Relaxed structures: Rb3CrSe4

In Rb3CrSe4, every Se atom was replaced by S or Te. Each began in the structure of Rb3CrSe4, and the atoms and the lattice relaxed within its symmetry.

Rb3CrSe4 (I-43m), spin-polarized, unstable to distortion according to a learned potential, relaxed in N12 (VASP):
{"group": "I-43m", "cell": {"a": 8.209}, "sites": [["Cr", "2a", 0, 0, 0], ["Rb", "6b", 0, 0, 0.5], ["Se", "8c", 0.1579, 0.1579, 0.8421]]}

Rb3CrS4 (I-43m), spin-polarized, relaxed in N12 (VASP):
{"group": "I-43m", "cell": {"a": 7.902}, "sites": [["Cr", "2a", 0, 0, 0], ["Rb", "6b", 0, 0, 0.5], ["S", "8c", 0.1542, 0.1542, 0.8458]]}

Rb3CrTe4 (I-43m), spin-polarized, unstable to distortion according to a learned potential, relaxed in N12 (VASP):
{"group": "I-43m", "cell": {"a": 8.716}, "sites": [["Cr", "2a", 0, 0, 0], ["Rb", "6b", 0, 0, 0.5], ["Te", "8c", 0.1629, 0.1629, 0.8371]]}

Rb3CrS4 (I-43m), held on the lattice of Rb3CrSe4, spin-polarized, relaxed in PBEsol (VASP):
{"group": "I-43m", "cell": {"a": 8.101}, "sites": [["Cr", "2a", 0, 0, 0], ["Rb", "6b", 0, 0, 0.5], ["S", "8c", 0.1516, 0.1516, 0.8484]]}

Rb3CrS4 (I-43m), held on the lattice of Rb3CrSe4, spin-polarized, relaxed in N12 (VASP):
{"group": "I-43m", "cell": {"a": 8.209}, "sites": [["Cr", "2a", 0, 0, 0], ["Rb", "6b", 0, 0, 0.5], ["S", "8c", 0.1489, 0.1489, 0.8511]]}
